Relaxed structures: P63mc CdS(10-10) on Pnnm InS(010)

2 cells of CdS(10-10) on 3 of InS(010), with [1-210] along [001]; the film is strained by −0.4% and −4.7% in the plane and +3.3% along its normal. The learned potential PET-MAD placed the film on the substrate, for up to three pairs of terminations. DFT then relaxed up to 6 Å on each side of the interface, with the rest of the substrate held and the rest of the film rigid, and the same atoms of each slab alone.

The interface (24 Cd, 30 In and 54 S atoms), relaxed in r2SCAN+rVV10:
108
Lattice="3.9544 0 0 0 13.463 0 0 0 61.44" pbc="T T F"
S 1.962 1.839 6.967
S 1.962 6.327 6.967
S 1.962 10.815 6.967
In 3.935 0.786 7.951
In 3.935 5.273 7.951
In 3.935 9.761 7.951
In 0.001 3.924 10.378
In 0.001 8.412 10.378
In 0.001 12.9 10.378
S 1.977 2.329 10.713
S 1.977 6.816 10.713
S 1.977 11.304 10.713
S 0 0.085 12.81
S 0 4.572 12.81
S 0 9.06 12.81
In 1.977 1.684 13.171
In 1.977 6.171 13.171
In 1.977 10.659 13.171
In 1.977 2.804 15.721
In 1.977 7.292 15.721
In 1.977 11.779 15.721
S 0 4.403 16.082
S 0 8.891 16.082
S 0 13.378 16.082
S 1.977 2.159 18.16
S 1.977 6.647 18.16
S 1.977 11.135 18.16
In 0 0.56 18.521
In 0 5.048 18.521
In 0 9.535 18.521
In 0 3.928 21.071
In 0 8.415 21.071
In 0 12.903 21.071
S 1.977 2.328 21.431
S 1.977 6.816 21.431
S 1.977 11.304 21.431
S 0 0.085 23.51
S 0 4.572 23.51
S 0 9.06 23.51
In 1.977 1.684 23.871
In 1.977 6.171 23.871
In 1.977 10.659 23.871
In 1.977 2.804 26.421
In 1.977 7.292 26.421
In 1.977 11.779 26.421
S 0 4.403 26.782
S 0 8.891 26.782
S 0 13.378 26.782
S 1.999 6.771 28.848
S 1.899 2.13 28.87
S 2.039 11.081 28.912
In 0.076 5.166 29.087
In 3.86 0.541 29.289
In 0.082 9.468 29.31
In 3.154 4.119 31.367
In 0.275 7.952 31.809
In 3.75 13.194 32.044
S 1.24 2.859 32.247
S 2.302 6.39 32.32
S 1.726 11.624 32.401
S 3.837 0.911 34.421
S 0.352 8.366 34.361
Cd 0.536 3.414 34.635
Cd 0.794 10.814 34.639
Cd 2.324 7.144 35.405
S 2.502 4.581 35.709
Cd 1.865 0.254 35.852
S 2.746 11.369 36.09
S 2.269 7.773 37.976
S 2.243 1.26 38.125
Cd 2.276 3.795 38.117
Cd 2.258 10.256 38.275
Cd 0.297 0.351 39.42
Cd 0.297 7.083 39.42
S 0.297 4.542 39.462
S 0.297 11.274 39.462
S 0.298 1.175 41.806
Cd 0.298 3.718 41.848
S 0.298 7.906 41.806
Cd 0.298 10.45 41.848
Cd 2.274 0.351 43.132
Cd 2.274 7.083 43.132
S 2.275 4.542 43.173
S 2.275 11.274 43.173
S 2.275 1.175 45.517
S 2.275 7.906 45.517
Cd 2.275 3.718 45.559
Cd 2.275 10.45 45.559
Cd 0.297 0.351 46.843
Cd 0.297 7.083 46.843
S 0.297 4.542 46.885
S 0.297 11.274 46.885
S 0.298 1.175 49.229
S 0.298 7.906 49.229
Cd 0.298 3.718 49.271
Cd 0.298 10.45 49.271
Cd 2.275 0.27 50.472
Cd 2.275 7.002 50.472
S 2.275 4.481 50.64
S 2.275 11.213 50.64
S 2.276 1.107 52.873
S 2.276 7.838 52.873
Cd 2.279 3.665 53.103
Cd 2.279 10.397 53.103
Cd 0.298 6.56 53.634
Cd 0.298 13.291 53.634
S 0.301 4.323 54.479
S 0.301 11.054 54.479

The strained slab of P63mc CdS(10-10) alone (24 Cd and 24 S atoms), relaxed in r2SCAN+rVV10:
48
Lattice="3.9544 0 0 0 13.463 0 0 0 33.6" pbc="T T F"
S 0.295 0.975 6.667
S 0.295 7.707 6.668
Cd 0.298 3.212 7.514
Cd 0.298 9.944 7.513
Cd 2.273 0.314 8.039
Cd 2.273 7.045 8.039
S 2.274 4.489 8.279
S 2.275 11.221 8.279
S 2.272 1.127 10.505
S 2.272 7.859 10.505
Cd 2.273 3.644 10.673
Cd 2.273 10.376 10.673
Cd 0.295 0.359 11.874
S 0.295 4.55 11.915
Cd 0.295 7.091 11.874
S 0.295 11.282 11.915
S 0.295 1.183 14.26
Cd 0.295 3.726 14.301
S 0.295 7.915 14.26
Cd 0.295 10.458 14.301
Cd 2.272 0.359 15.585
S 2.272 4.55 15.627
Cd 2.272 7.091 15.585
S 2.272 11.282 15.627
S 2.273 1.183 17.971
Cd 2.273 3.726 18.013
S 2.273 7.915 17.971
Cd 2.273 10.458 18.013
Cd 0.295 0.359 19.297
S 0.295 4.55 19.338
Cd 0.295 7.091 19.297
S 0.295 11.282 19.338
S 0.295 1.183 21.683
Cd 0.295 3.726 21.724
S 0.295 7.915 21.683
Cd 0.295 10.458 21.724
Cd 2.273 0.278 22.926
Cd 2.273 7.01 22.926
S 2.273 4.489 23.094
S 2.273 11.221 23.094
S 2.274 1.115 25.327
S 2.274 7.846 25.327
Cd 2.277 3.673 25.557
Cd 2.277 10.405 25.557
Cd 0.296 6.568 26.088
Cd 0.296 13.299 26.088
S 0.299 4.331 26.933
S 0.299 11.062 26.933
